Relaxed crystal structures

K2NiCl6 (P4/mmm), relaxed in r2SCAN+rVV10:
{"group": "P4/mmm", "cell": {"a": 4.709, "c": 12.665}, "sites": [["Ni", "1a", 0, 0, 0], ["K", "2h", 0.5, 0.5, 0.1774], ["Cl", "2f", 0, 0.5, 0], ["Cl", "2g", 0, 0, 0.1891], ["Cl", "2g", 0, 0, 0.4192]]}
